Relaxed structures from a DFT study of interstitial O at the (103)[010] symmetric tilt grain boundary in C11b WSi2

They can include metastable forms and reference structures, such as a clean host or a free molecule. Learned potentials proposed many of the starting structures, and made any amorphous part.

A periodic cell (OSi140W70), relaxed in r2SCAN with the first 15 atoms held:
211
Lattice="8.029 -6.1993 0 8.029 6.1993 0 0 0 28.3494" pbc="T T T"
Si 8.029 -5.702 0
W 6.423 -3.681 0
W 9.635 -3.681 0
Si 4.817 -1.635 0
Si 8.029 -1.635 0
Si 11.241 -1.635 0
Si 3.212 0.497 0
Si 6.423 0.497 0
Si 9.635 0.497 0
Si 12.846 0.497 0
W 4.817 2.518 0
W 8.029 2.518 0
W 11.241 2.518 0
Si 6.423 4.564 0
Si 9.635 4.564 0
Si 8.029 -4.113 2.026
Si 3.212 -2.03 2.024
Si 6.424 -2.03 2.023
Si 9.635 -2.03 2.023
Si 12.846 -2.03 2.024
W 1.605 0.026 2.039
W 4.816 0.026 2.039
W 8.029 0.026 2.037
W 11.241 0.026 2.039
W 14.452 0.026 2.039
Si 3.211 2.087 2.026
Si 6.423 2.087 2.026
Si 9.636 2.087 2.026
Si 12.847 2.087 2.026
Si 8.029 4.169 2.024
W 4.82 -2.461 4.046
W 8.029 -2.462 4.047
W 11.239 -2.461 4.046
Si 3.211 -0.406 4.043
Si 6.424 -0.405 4.041
Si 9.634 -0.406 4.041
Si 12.847 -0.406 4.043
W 6.423 3.738 4.045
W 9.636 3.738 4.045
Si 8.029 5.794 4.044
Si 6.424 -4.522 4.059
Si 9.635 -4.521 4.059
Si 4.817 1.678 4.057
Si 8.029 1.679 4.055
Si 11.242 1.678 4.057
W 8.029 -4.96 6.075
Si 6.427 -2.9 6.059
Si 9.631 -2.9 6.059
Si 1.606 -0.821 6.078
Si 4.822 -0.818 6.07
Si 8.029 -0.818 6.074
Si 11.236 -0.818 6.07
Si 14.452 -0.821 6.078
W 3.209 1.241 6.069
W 6.425 1.241 6.064
W 9.633 1.24 6.064
W 12.849 1.241 6.07
Si 4.814 3.301 6.053
Si 8.029 3.304 6.055
Si 11.244 3.301 6.053
Si 4.819 -3.313 8.097
Si 8.029 -3.321 8.113
Si 11.239 -3.313 8.097
W 3.225 -1.251 8.071
W 6.428 -1.258 8.086
W 9.63 -1.258 8.086
W 12.832 -1.251 8.071
Si 1.603 0.801 8.087
Si 4.824 0.807 8.07
Si 8.029 0.809 8.076
Si 11.234 0.807 8.07
Si 14.455 0.801 8.087
Si 6.418 2.888 8.094
Si 9.639 2.888 8.094
W 8.029 4.943 8.084
W 6.435 -3.759 10.146
W 9.623 -3.759 10.146
Si 4.835 -1.692 10.09
Si 8.028 -1.687 10.106
Si 11.222 -1.692 10.09
Si 3.237 0.395 10.082
Si 6.426 0.406 10.104
Si 9.631 0.406 10.104
Si 12.82 0.394 10.082
W 4.807 2.449 10.102
W 11.251 2.449 10.102
W 8.029 2.461 10.104
Si 6.389 4.519 10.086
Si 9.668 4.518 10.086
Si 8.029 -5.863 10.156
Si 8.029 -4.047 12.146
Si 3.242 -2.096 12.121
Si 6.395 -2.06 12.149
Si 9.662 -2.061 12.149
Si 12.815 -2.096 12.121
W 1.791 -0.084 12.065
W 14.266 -0.084 12.065
W 4.843 -0.008 12.117
W 8.029 -0.015 12.108
W 11.214 -0.008 12.117
Si 6.424 2.038 12.131
Si 9.632 2.038 12.131
Si 8.028 4.104 12.098
Si 3.222 2.038 12.152
Si 12.835 2.038 12.152
O 8.029 -5.741 13.055
W 4.792 -2.464 14.191
W 8.029 -2.517 14.17
W 11.266 -2.464 14.191
Si 6.424 -0.461 14.169
Si 9.632 -0.461 14.168
Si 3.196 -0.448 14.17
Si 12.861 -0.448 14.17
Si 4.824 1.647 14.169
Si 11.234 1.648 14.169
Si 8.029 1.654 14.16
W 6.43 3.716 14.17
W 9.628 3.715 14.17
Si 6.291 -4.456 14.28
Si 9.767 -4.456 14.28
Si 8.028 5.655 14.445
Si 8.029 -4.144 16.223
Si 3.196 -2.051 16.21
Si 12.861 -2.051 16.21
Si 6.414 -2.047 16.215
Si 9.643 -2.047 16.215
W 4.803 0.007 16.225
W 8.029 -0.007 16.219
W 11.256 0.007 16.225
Si 6.419 2.046 16.202
Si 9.639 2.046 16.202
Si 3.24 2.077 16.248
Si 12.817 2.078 16.248
W 1.598 0.013 16.262
W 14.46 0.013 16.262
Si 8.028 4.079 16.274
W 6.419 -3.709 18.243
W 9.639 -3.709 18.243
Si 8.029 -1.655 18.248
Si 6.423 0.425 18.235
Si 9.634 0.425 18.235
W 4.826 2.489 18.245
W 8.029 2.475 18.243
W 11.231 2.488 18.245
Si 8.029 -5.77 18.253
Si 4.813 -1.652 18.254
Si 11.244 -1.652 18.254
Si 3.224 0.434 18.251
Si 12.834 0.434 18.251
Si 6.42 4.546 18.268
Si 9.637 4.546 18.268
Si 4.815 -3.282 20.256
Si 8.029 -3.281 20.254
Si 11.242 -3.282 20.256
W 3.213 -1.221 20.267
W 6.423 -1.223 20.263
W 9.635 -1.223 20.263
W 12.845 -1.221 20.267
Si 1.607 0.839 20.276
Si 4.821 0.837 20.276
Si 8.029 0.831 20.275
Si 11.236 0.837 20.276
Si 14.451 0.839 20.276
Si 6.426 2.914 20.259
Si 9.632 2.914 20.259
W 8.029 4.977 20.269
W 8.029 -4.933 22.281
Si 6.422 -2.872 22.295
Si 9.635 -2.872 22.295
Si 1.607 -0.791 22.278
Si 4.819 -0.793 22.277
Si 8.029 -0.794 22.276
Si 11.239 -0.793 22.277
Si 14.451 -0.791 22.278
W 3.213 1.267 22.283
W 6.424 1.266 22.284
W 9.634 1.266 22.283
W 12.845 1.267 22.283
Si 4.818 3.328 22.297
Si 8.029 3.327 22.299
Si 11.24 3.328 22.297
Si 6.423 -4.502 24.294
Si 9.635 -4.502 24.294
W 4.818 -2.443 24.303
W 8.029 -2.444 24.303
W 11.24 -2.443 24.304
Si 3.212 -0.387 24.308
Si 6.424 -0.387 24.308
Si 9.634 -0.387 24.308
Si 12.846 -0.387 24.308
Si 4.818 1.697 24.295
Si 8.029 1.697 24.296
Si 11.24 1.697 24.295
W 6.423 3.757 24.304
W 9.634 3.757 24.304
Si 8.029 5.813 24.308
Si 8.029 -4.101 26.325
Si 3.212 -2.018 26.329
Si 6.424 -2.018 26.328
Si 9.635 -2.018 26.328
Si 12.846 -2.018 26.329
W 1.605 0.036 26.309
W 4.817 0.037 26.31
W 8.028 0.037 26.309
W 11.24 0.037 26.31
W 14.451 0.037 26.309
Si 3.211 2.098 26.325
Si 6.423 2.098 26.325
Si 9.635 2.098 26.325
Si 12.847 2.098 26.325
Si 8.029 4.181 26.329

A periodic cell (OSi140W70), relaxed in r2SCAN with the first 15 atoms held:
211
Lattice="8.029 -6.1993 0 8.029 6.1993 0 0 0 28.3494" pbc="T T T"
Si 8.029 -5.702 0
W 6.423 -3.681 0
W 9.635 -3.681 0
Si 4.817 -1.635 0
Si 8.029 -1.635 0
Si 11.241 -1.635 0
Si 3.212 0.497 0
Si 6.423 0.497 0
Si 9.635 0.497 0
Si 12.846 0.497 0
W 4.817 2.518 0
W 8.029 2.518 0
W 11.241 2.518 0
Si 6.423 4.564 0
Si 9.635 4.564 0
Si 8.029 -4.101 2.023
Si 3.212 -2.019 2.02
Si 6.424 -2.019 2.02
Si 9.636 -2.019 2.02
Si 12.847 -2.019 2.02
W 1.606 0.037 2.037
W 4.817 0.037 2.036
W 8.028 0.037 2.036
W 11.24 0.037 2.036
W 14.452 0.037 2.036
Si 3.212 2.098 2.024
Si 6.423 2.098 2.024
Si 9.635 2.098 2.023
Si 12.847 2.098 2.023
Si 8.029 4.18 2.02
W 4.818 -2.443 4.041
W 8.03 -2.443 4.041
W 11.242 -2.442 4.042
Si 3.212 -0.387 4.039
Si 6.424 -0.387 4.039
Si 9.635 -0.387 4.039
Si 12.847 -0.387 4.039
W 6.422 3.757 4.042
W 9.634 3.757 4.041
Si 8.029 5.812 4.039
Si 6.424 -4.502 4.051
Si 9.636 -4.503 4.052
Si 4.818 1.697 4.054
Si 8.029 1.697 4.052
Si 11.241 1.697 4.052
Si 6.425 -2.871 6.048
Si 9.637 -2.871 6.05
Si 8.026 3.328 6.05
Si 11.24 3.329 6.048
W 8.03 -4.933 6.059
Si 1.604 -0.792 6.068
Si 4.818 -0.791 6.069
Si 8.031 -0.792 6.068
Si 11.242 -0.791 6.07
Si 14.451 -0.792 6.07
W 3.212 1.268 6.062
W 6.423 1.268 6.062
W 9.634 1.267 6.059
W 12.847 1.267 6.059
Si 4.817 3.328 6.053
Si 4.818 -3.277 8.08
Si 8.035 -3.279 8.082
Si 11.242 -3.283 8.094
W 3.207 -1.22 8.071
W 6.429 -1.22 8.071
W 9.64 -1.222 8.078
W 12.847 -1.218 8.085
Si 1.603 0.838 8.071
Si 4.817 0.838 8.072
Si 8.031 0.838 8.071
Si 11.24 0.839 8.068
Si 14.452 0.839 8.068
Si 6.422 2.917 8.094
Si 9.629 2.92 8.082
W 8.024 4.977 8.078
Si 8.023 -5.769 10.102
W 6.431 -3.704 10.081
W 9.633 -3.715 10.102
Si 11.241 -1.659 10.1
Si 4.817 -1.636 10.078
Si 8.034 -1.649 10.088
Si 3.208 0.432 10.099
Si 6.427 0.432 10.099
Si 9.641 0.43 10.101
Si 12.846 0.434 10.102
W 4.817 2.493 10.101
W 8.031 2.485 10.102
W 11.233 2.495 10.081
Si 6.423 4.54 10.1
Si 9.63 4.551 10.088
Si 12.846 2.124 12.024
Si 8.022 -4.128 12.11
Si 9.635 -2.064 12.139
Si 12.846 -2.071 12.143
Si 3.201 -2.036 12.12
Si 6.434 -2.036 12.121
W 1.59 0.003 12.105
W 4.817 0.032 12.062
W 8.044 0.003 12.105
W 11.257 0.011 12.126
W 14.436 0.011 12.126
Si 3.204 2.05 12.137
Si 6.431 2.05 12.137
Si 9.641 2.071 12.11
Si 8.028 4.136 12.139
W 4.818 -2.2 14.101
Si 6.494 -4.701 14.17
Si 9.617 -4.563 14.17
W 7.996 -2.521 14.172
W 11.223 -2.515 14.177
Si 9.599 -0.512 14.182
Si 12.846 -0.543 14.195
Si 3.187 -0.397 14.157
Si 6.448 -0.396 14.157
Si 11.17 1.499 14.17
Si 8.048 1.635 14.17
Si 4.818 1.656 14.171
W 6.442 3.684 14.177
W 9.669 3.678 14.172
Si 8.065 5.687 14.182
O 12.848 2.057 14.726
Si 8.006 -4.184 16.206
Si 9.606 -2.113 16.217
Si 12.847 -2.114 16.228
Si 3.239 -2.048 16.194
Si 6.397 -2.048 16.194
W 1.606 -0.023 16.232
W 8.031 -0.023 16.233
Si 3.204 2.031 16.212
Si 6.432 2.031 16.213
Si 9.659 2.016 16.206
Si 8.059 4.086 16.217
W 11.196 -0.099 16.26
W 14.499 -0.099 16.26
W 4.819 0.026 16.256
Si 12.847 1.869 16.443
Si 8.036 -5.811 18.249
W 9.625 -3.753 18.25
W 6.42 -3.745 18.234
Si 8.021 -1.687 18.247
Si 3.214 0.404 18.242
Si 6.422 0.404 18.243
Si 9.629 0.389 18.249
W 8.04 2.447 18.25
W 11.246 2.455 18.234
Si 9.643 4.512 18.246
Si 4.818 -1.661 18.258
Si 11.228 -1.708 18.263
Si 12.847 0.31 18.279
W 4.818 2.455 18.259
Si 6.437 4.491 18.263
Si 4.818 -3.308 20.258
Si 8.036 -3.311 20.262
Si 11.239 -3.318 20.258
W 3.211 -1.254 20.27
W 6.425 -1.255 20.27
W 9.632 -1.255 20.274
W 12.847 -1.255 20.285
Si 1.607 0.805 20.277
Si 4.818 0.807 20.275
Si 8.029 0.805 20.277
Si 11.237 0.807 20.28
Si 14.457 0.807 20.28
Si 6.426 2.881 20.258
Si 9.629 2.888 20.262
W 8.034 4.945 20.274
W 8.028 -4.958 22.287
Si 6.424 -2.896 22.297
Si 9.635 -2.898 22.299
Si 1.607 -0.818 22.28
Si 4.818 -0.817 22.277
Si 8.029 -0.818 22.28
Si 11.239 -0.819 22.281
Si 14.454 -0.819 22.281
W 3.211 1.24 22.288
W 6.424 1.24 22.288
W 9.636 1.241 22.287
W 12.847 1.242 22.285
Si 4.818 3.299 22.301
Si 8.029 3.301 22.299
Si 11.241 3.303 22.298
Si 6.424 -4.52 24.296
Si 9.636 -4.521 24.297
W 4.818 -2.462 24.306
W 8.029 -2.461 24.307
W 11.24 -2.461 24.308
Si 3.212 -0.406 24.31
Si 6.423 -0.406 24.31
Si 9.635 -0.405 24.311
Si 12.847 -0.405 24.31
Si 4.818 1.678 24.297
Si 8.029 1.679 24.297
Si 11.241 1.679 24.296
W 6.424 3.738 24.308
W 9.635 3.738 24.307
Si 8.03 5.794 24.311
Si 8.029 -4.112 26.325
Si 3.212 -2.03 26.328
Si 6.423 -2.03 26.328
Si 9.635 -2.03 26.329
Si 12.847 -2.03 26.328
W 1.606 0.026 26.314
W 4.817 0.026 26.313
W 8.029 0.026 26.314
W 11.24 0.026 26.313
W 14.452 0.027 26.313
Si 3.212 2.088 26.326
Si 6.423 2.088 26.326
Si 9.635 2.088 26.325
Si 12.847 2.088 26.325
Si 8.03 4.17 26.328

A periodic cell (OSi140W70), relaxed in r2SCAN with the first 15 atoms held:
211
Lattice="8.029 -6.1993 0 8.029 6.1993 0 0 0 28.3494" pbc="T T T"
Si 8.029 -5.702 0
W 6.423 -3.681 0
W 9.635 -3.681 0
Si 4.817 -1.635 0
Si 8.029 -1.635 0
Si 11.241 -1.635 0
Si 3.212 0.497 0
Si 6.423 0.497 0
Si 9.635 0.497 0
Si 12.846 0.497 0
W 4.817 2.518 0
W 8.029 2.518 0
W 11.241 2.518 0
Si 6.423 4.564 0
Si 9.635 4.564 0
Si 8.029 -4.103 2.022
Si 3.212 -2.021 2.02
Si 6.423 -2.019 2.019
Si 9.635 -2.02 2.018
Si 12.847 -2.02 2.018
W 1.606 0.035 2.037
W 4.817 0.035 2.036
W 8.027 0.036 2.037
W 11.24 0.037 2.034
W 14.454 0.036 2.037
Si 3.212 2.097 2.023
Si 6.423 2.097 2.023
Si 9.634 2.097 2.024
Si 12.847 2.097 2.024
Si 8.029 4.18 2.019
W 4.819 -2.443 4.043
W 8.029 -2.444 4.039
W 11.241 -2.445 4.035
Si 3.212 -0.392 4.038
Si 6.421 -0.388 4.038
Si 9.634 -0.387 4.035
Si 12.847 -0.387 4.035
W 6.424 3.755 4.039
W 9.634 3.756 4.043
Si 8.031 5.812 4.038
Si 6.425 -4.504 4.052
Si 9.636 -4.505 4.051
Si 4.817 1.695 4.051
Si 8.028 1.696 4.052
Si 11.241 1.697 4.051
Si 9.629 -2.874 6.041
Si 4.823 3.325 6.04
Si 11.24 3.329 6.05
W 8.032 -4.935 6.065
Si 6.429 -2.872 6.051
Si 1.604 -0.796 6.074
Si 4.82 -0.796 6.075
Si 8.024 -0.791 6.062
Si 11.241 -0.788 6.058
Si 14.457 -0.791 6.062
W 3.212 1.26 6.059
W 6.42 1.264 6.066
W 9.629 1.269 6.054
W 12.852 1.269 6.054
Si 8.023 3.328 6.051
Si 11.24 -3.327 8.026
W 9.626 -1.223 8.046
W 12.855 -1.223 8.046
Si 4.827 -3.27 8.082
Si 8.028 -3.285 8.106
W 3.211 -1.21 8.078
W 6.434 -1.22 8.085
Si 1.6 0.826 8.086
Si 4.823 0.826 8.086
Si 8.026 0.842 8.07
Si 14.455 0.842 8.07
Si 11.24 0.856 8.066
Si 6.424 2.915 8.106
Si 9.625 2.929 8.082
W 8.019 4.979 8.085
Si 11.24 -1.848 9.921
W 11.24 2.592 10.042
Si 8.005 -5.782 10.123
W 6.433 -3.706 10.115
W 9.637 -3.722 10.134
Si 4.835 -1.642 10.103
Si 8.07 -1.644 10.108
Si 3.211 0.415 10.127
Si 6.446 0.417 10.123
Si 9.658 0.481 10.062
Si 12.823 0.482 10.062
W 4.814 2.477 10.133
W 8.018 2.493 10.115
Si 6.381 4.555 10.108
Si 9.616 4.558 10.102
O 11.239 -0.363 10.736
Si 3.211 -2.056 12.126
Si 6.419 -2.085 12.149
W 1.58 -0.012 12.135
W 4.843 -0.012 12.134
W 8.073 -0.023 12.13
W 14.407 -0.023 12.129
Si 9.742 1.995 12.147
Si 12.739 1.994 12.148
Si 8.032 4.114 12.149
Si 8.002 -4.175 12.151
Si 9.608 -2.123 12.237
Si 12.872 -2.123 12.237
Si 3.211 2.01 12.18
Si 6.45 2.025 12.151
W 11.241 -0.114 12.78
Si 6.415 -4.557 14.179
Si 9.642 -4.599 14.207
W 11.241 -2.606 14.242
W 4.823 -2.481 14.19
W 7.994 -2.546 14.205
Si 3.211 -0.462 14.193
Si 6.413 -0.481 14.199
Si 4.81 1.6 14.207
Si 8.036 1.642 14.18
W 6.457 3.653 14.204
W 9.629 3.719 14.19
Si 8.039 5.717 14.199
Si 9.429 -0.541 14.306
Si 13.052 -0.54 14.306
Si 11.241 1.799 14.27
Si 8.025 -4.19 16.227
Si 3.211 -2.075 16.232
Si 6.41 -2.093 16.238
Si 9.628 -2.127 16.24
Si 12.852 -2.128 16.239
W 11.241 -0.022 16.203
Si 3.211 1.998 16.24
Si 6.427 2.01 16.227
Si 9.623 2.03 16.229
Si 12.858 2.03 16.229
Si 8.042 4.106 16.238
W 1.604 -0.037 16.268
W 4.819 -0.037 16.268
W 8.018 -0.035 16.258
W 14.464 -0.035 16.257
Si 9.64 0.385 18.239
Si 12.841 0.385 18.239
W 11.241 2.441 18.244
Si 8.045 -5.797 18.268
W 6.423 -3.75 18.252
W 9.635 -3.739 18.261
Si 4.814 -1.691 18.269
Si 8.023 -1.689 18.27
Si 11.24 -1.676 18.265
Si 3.211 0.394 18.259
Si 6.407 0.403 18.268
W 8.029 2.449 18.252
W 4.817 2.46 18.261
Si 6.429 4.51 18.269
Si 9.637 4.508 18.27
Si 4.816 -3.313 20.262
Si 8.027 -3.311 20.266
Si 11.241 -3.31 20.266
W 3.212 -1.253 20.279
W 6.422 -1.252 20.278
W 9.634 -1.25 20.271
W 12.847 -1.25 20.271
Si 1.608 0.809 20.288
Si 4.815 0.809 20.288
Si 8.031 0.806 20.281
Si 11.241 0.808 20.279
Si 14.45 0.806 20.281
Si 6.425 2.888 20.266
Si 9.637 2.886 20.262
W 8.03 4.947 20.277
W 8.028 -4.955 22.29
Si 6.422 -2.895 22.302
Si 9.635 -2.894 22.302
Si 1.606 -0.816 22.285
Si 4.817 -0.816 22.285
Si 8.028 -0.815 22.283
Si 11.24 -0.814 22.281
Si 14.453 -0.815 22.283
W 3.211 1.245 22.291
W 6.424 1.244 22.29
W 9.635 1.243 22.287
W 12.846 1.243 22.287
Si 4.817 3.306 22.302
Si 8.03 3.305 22.302
Si 11.24 3.304 22.302
Si 6.422 -4.518 24.299
Si 9.634 -4.518 24.299
W 4.817 -2.459 24.309
W 8.029 -2.459 24.308
W 11.24 -2.459 24.308
Si 3.211 -0.403 24.313
Si 6.423 -0.403 24.312
Si 9.635 -0.403 24.311
Si 12.846 -0.403 24.311
Si 4.818 1.681 24.299
Si 8.03 1.681 24.299
Si 11.241 1.681 24.298
W 6.423 3.74 24.308
W 9.635 3.74 24.309
Si 8.029 5.796 24.312
Si 8.029 -4.11 26.326
Si 3.212 -2.028 26.33
Si 6.423 -2.028 26.33
Si 9.635 -2.028 26.33
Si 12.846 -2.028 26.329
W 1.605 0.027 26.313
W 4.817 0.028 26.313
W 8.029 0.027 26.313
W 11.24 0.027 26.312
W 14.451 0.027 26.313
Si 3.212 2.089 26.326
Si 6.423 2.089 26.326
Si 9.635 2.089 26.326
Si 12.846 2.089 26.326
Si 8.029 4.172 26.33

A periodic cell (OSi140W70), relaxed in r2SCAN with the first 15 atoms held:
211
Lattice="8.029 -6.1993 0 8.029 6.1993 0 0 0 28.3494" pbc="T T T"
Si 8.029 -5.702 0
W 6.423 -3.681 0
W 9.635 -3.681 0
Si 4.817 -1.635 0
Si 8.029 -1.635 0
Si 11.241 -1.635 0
Si 3.212 0.497 0
Si 6.423 0.497 0
Si 9.635 0.497 0
Si 12.846 0.497 0
W 4.817 2.518 0
W 8.029 2.518 0
W 11.241 2.518 0
Si 6.423 4.564 0
Si 9.635 4.564 0
Si 8.017 -4.114 2.026
Si 3.199 -2.032 2.023
Si 6.411 -2.032 2.022
Si 9.622 -2.032 2.023
Si 12.832 -2.032 2.023
W 1.582 0.024 2.037
W 4.794 0.024 2.037
W 8.006 0.023 2.036
W 11.217 0.023 2.037
W 14.429 0.024 2.037
Si 3.199 2.085 2.026
Si 6.41 2.085 2.025
Si 9.623 2.085 2.025
Si 12.834 2.085 2.025
Si 8.015 4.167 2.022
W 4.806 -2.465 4.043
W 8.016 -2.465 4.046
W 11.226 -2.465 4.045
Si 3.198 -0.409 4.041
Si 6.411 -0.409 4.041
Si 9.621 -0.41 4.042
Si 12.832 -0.409 4.042
W 6.408 3.735 4.044
W 9.62 3.734 4.042
Si 8.015 5.791 4.041
Si 6.409 -4.525 4.056
Si 9.62 -4.524 4.057
Si 4.803 1.675 4.056
Si 8.015 1.674 4.055
Si 11.226 1.674 4.055
Si 11.228 3.295 6.049
W 8.015 -4.962 6.069
Si 6.41 -2.903 6.057
Si 9.619 -2.902 6.059
Si 1.591 -0.824 6.07
Si 4.807 -0.824 6.068
Si 8.015 -0.823 6.076
Si 11.224 -0.824 6.076
Si 14.434 -0.823 6.072
W 3.196 1.238 6.066
W 6.409 1.236 6.062
W 9.619 1.232 6.063
W 12.833 1.234 6.064
Si 4.8 3.296 6.056
Si 8.014 3.297 6.052
Si 4.8 -3.321 8.094
Si 8.011 -3.322 8.105
Si 11.223 -3.322 8.104
W 3.213 -1.261 8.053
W 6.41 -1.257 8.086
W 9.618 -1.265 8.091
W 12.828 -1.261 8.086
Si 1.591 0.798 8.077
Si 4.807 0.801 8.072
Si 8.014 0.799 8.079
Si 11.224 0.796 8.075
Si 14.438 0.798 8.076
Si 6.412 2.879 8.09
Si 9.622 2.874 8.088
W 8.005 4.939 8.07
Si 8.018 -5.814 10.112
W 9.6 -3.759 10.139
W 6.399 -3.747 10.109
Si 4.803 -1.693 10.092
Si 8.012 -1.691 10.108
Si 11.216 -1.695 10.11
Si 3.203 0.358 10.081
Si 6.409 0.395 10.112
Si 9.616 0.389 10.114
Si 12.823 0.393 10.1
W 4.799 2.446 10.107
W 8.005 2.445 10.1
W 11.231 2.427 10.1
Si 6.405 4.504 10.09
Si 9.623 4.479 10.051
W 1.658 -0.16 11.956
Si 3.199 -2.105 12.105
Si 6.394 -2.062 12.145
Si 12.835 -2.089 12.136
W 4.803 -0.018 12.149
W 8.009 -0.015 12.112
W 11.218 -0.026 12.128
W 14.418 -0.045 12.097
Si 3.228 2.036 12.097
Si 6.412 2.028 12.143
Si 9.617 2.031 12.135
Si 12.821 2.025 12.132
Si 8.014 4.111 12.139
Si 7.939 -4.141 12.16
Si 9.594 -2.109 12.169
O 8.925 -5.173 13.449
Si 6.388 -4.513 14.168
W 4.801 -2.49 14.176
W 11.246 -2.476 14.18
W 7.971 -2.394 14.211
Si 3.231 -0.487 14.177
Si 12.848 -0.452 14.169
Si 6.406 -0.433 14.188
Si 9.629 -0.444 14.175
Si 4.813 1.653 14.185
Si 8.027 1.656 14.171
Si 11.231 1.654 14.172
W 6.411 3.698 14.177
W 9.611 3.719 14.167
Si 7.976 5.758 14.161
Si 9.67 -4.258 14.624
Si 3.217 -2.051 16.209
Si 6.417 -2.039 16.227
Si 9.637 -2.006 16.249
Si 12.873 -2.035 16.213
W 8.05 0.022 16.243
W 11.264 0.007 16.239
W 14.485 0.01 16.208
Si 6.447 2.064 16.213
Si 9.644 2.065 16.206
Si 12.843 2.066 16.213
Si 8.049 4.148 16.203
Si 7.968 -4.117 16.27
W 1.659 0.031 16.273
W 4.844 0.004 16.25
Si 3.329 2.073 16.302
Si 8.047 -5.765 18.246
Si 6.439 0.439 18.247
Si 9.647 0.441 18.242
Si 12.857 0.439 18.24
W 8.043 2.5 18.246
W 11.253 2.492 18.242
W 6.429 -3.707 18.25
W 9.649 -3.7 18.258
Si 4.827 -1.648 18.259
Si 8.036 -1.639 18.267
Si 11.259 -1.641 18.262
Si 3.229 0.427 18.261
W 4.844 2.502 18.261
Si 6.442 4.556 18.251
Si 9.652 4.551 18.26
Si 4.825 -3.276 20.262
Si 8.043 -3.275 20.26
Si 11.255 -3.274 20.262
W 3.228 -1.216 20.273
W 6.436 -1.217 20.271
W 9.65 -1.213 20.271
W 12.865 -1.216 20.266
Si 1.621 0.846 20.28
Si 4.837 0.844 20.283
Si 8.044 0.844 20.276
Si 11.255 0.843 20.274
Si 14.465 0.843 20.278
Si 6.448 2.926 20.265
Si 9.65 2.922 20.256
W 8.043 4.986 20.268
W 8.042 -4.927 22.286
Si 6.437 -2.867 22.299
Si 9.649 -2.866 22.298
Si 1.62 -0.787 22.279
Si 4.832 -0.787 22.281
Si 8.044 -0.787 22.279
Si 11.256 -0.787 22.278
Si 14.468 -0.786 22.279
W 3.227 1.272 22.286
W 6.439 1.272 22.287
W 9.65 1.272 22.285
W 12.86 1.271 22.285
Si 4.833 3.333 22.298
Si 8.046 3.333 22.299
Si 11.254 3.332 22.3
Si 6.437 -4.499 24.296
Si 9.649 -4.499 24.296
W 4.831 -2.44 24.306
W 8.043 -2.44 24.306
W 11.255 -2.44 24.305
Si 3.226 -0.383 24.31
Si 6.438 -0.384 24.31
Si 9.649 -0.384 24.309
Si 12.86 -0.384 24.309
Si 4.833 1.701 24.297
Si 8.045 1.701 24.297
Si 11.255 1.7 24.296
W 6.438 3.76 24.306
W 9.649 3.76 24.307
Si 8.043 5.816 24.31
Si 8.042 -4.099 26.326
Si 3.225 -2.017 26.33
Si 6.437 -2.017 26.33
Si 9.648 -2.017 26.329
Si 12.86 -2.016 26.329
W 1.628 0.039 26.311
W 4.84 0.039 26.311
W 8.052 0.039 26.311
W 11.263 0.039 26.311
W 14.474 0.039 26.311
Si 3.224 2.1 26.326
Si 6.436 2.1 26.326
Si 9.647 2.1 26.326
Si 12.859 2.1 26.326
Si 8.043 4.183 26.33
